Relaxed crystal structures

PdAl7W12O48 (P1), relaxed in r2SCAN:
{"group": "P1", "cell": {"a": 9.024, "b": 9.189, "c": 12.591, "alpha": 90.6, "beta": 89.59, "gamma": 89.71}, "sites": [["Pd", "1a", 0.2522, 0.0328, 0.1205], ["Al", "1a", 0.7454, 0.9683, 0.8831], ["Al", "1a", 0.2485, 0.5309, 0.3831], ["Al", "1a", 0.7521, 0.4699, 0.6169], ["Al", "1a", 0.2522, 0.9679, 0.6211], ["Al", "1a", 0.7496, 0.0307, 0.3806], ["Al", "1a", 0.2487, 0.4704, 0.8783], ["Al", "1a", 0.7495, 0.5315, 0.117], ["W", "1a", 0.5322, 0.2588, 0.0013], ["W", "1a", 0.4736, 0.7486, -0.0076], ["W", "1a", 0.9746, 0.7482, 0.494], ["W", "1a", 0.0275, 0.251, 0.5053], ["W", "1a", 0.1083, 0.3844, 0.1446], ["W", "1a", 0.8943, 0.624, 0.853], ["W", "1a", 0.397, 0.8787, 0.3576], ["W", "1a", 0.6053, 0.1193, 0.6466], ["W", "1a", 0.3916, 0.6187, 0.6435], ["W", "1a", 0.6055, 0.3799, 0.3567], ["W", "1a", 0.1042, 0.1181, 0.8573], ["W", "1a", 0.8807, 0.8785, 0.1438], ["O", "1a", 0.1689, 0.4341, 0.0163], ["O", "1a", 0.8411, 0.5808, 0.9841], ["O", "1a", 0.3456, 0.9263, 0.4887], ["O", "1a", 0.6638, 0.062, 0.5187], ["O", "1a", 0.2908, 0.5755, 0.5273], ["O", "1a", 0.71, 0.4321, 0.4698], ["O", "1a", 0.2155, 0.0678, 0.9671], ["O", "1a", 0.785, 0.9298, 0.0268], ["O", "1a", 0.4004, 0.8826, 0.0821], ["O", "1a", 0.6069, 0.1092, 0.9278], ["O", "1a", 0.1208, 0.3826, 0.4281], ["O", "1a", 0.88, 0.6185, 0.5722], ["O", "1a", 0.1585, 0.1333, 0.5638], ["O", "1a", 0.8457, 0.8648, 0.4328], ["O", "1a", 0.3338, 0.6453, 0.9304], ["O", "1a", 0.6809, 0.3628, 0.0514], ["O", "1a", 0.4246, 0.2038, 0.1115], ["O", "1a", 0.5877, 0.8257, 0.8921], ["O", "1a", 0.0847, 0.6634, 0.3929], ["O", "1a", 0.9167, 0.3359, 0.606], ["O", "1a", 0.0908, 0.8524, 0.5775], ["O", "1a", 0.9104, 0.148, 0.4219], ["O", "1a", 0.4178, 0.3649, 0.9172], ["O", "1a", 0.5792, 0.6295, 0.0707], ["O", "1a", 0.073, 0.8718, 0.118], ["O", "1a", 0.9117, 0.0986, 0.8845], ["O", "1a", 0.4137, 0.4043, 0.3836], ["O", "1a", 0.5848, 0.5961, 0.6198], ["O", "1a", 0.4135, 0.0845, 0.6609], ["O", "1a", 0.5882, 0.9127, 0.3405], ["O", "1a", 0.0846, 0.5824, 0.8389], ["O", "1a", 0.9206, 0.433, 0.1589], ["O", "1a", 0.1118, 0.1905, 0.161], ["O", "1a", 0.8703, 0.8147, 0.8361], ["O", "1a", 0.3676, 0.6891, 0.3384], ["O", "1a", 0.6337, 0.3103, 0.6584], ["O", "1a", 0.3498, 0.8023, 0.6772], ["O", "1a", 0.6436, 0.1934, 0.3324], ["O", "1a", 0.1474, 0.3017, 0.8297], ["O", "1a", 0.8213, 0.7018, 0.1785], ["O", "1a", 0.2118, 0.4794, 0.2418], ["O", "1a", 0.792, 0.5198, 0.759], ["O", "1a", 0.2878, 0.9897, 0.2726], ["O", "1a", 0.7059, 0.02, 0.7428], ["O", "1a", 0.3337, 0.501, 0.7456], ["O", "1a", 0.6574, 0.4833, 0.2451], ["O", "1a", 0.1566, 0.0049, 0.7495], ["O", "1a", 0.8381, 1.0027, 0.2485]]}
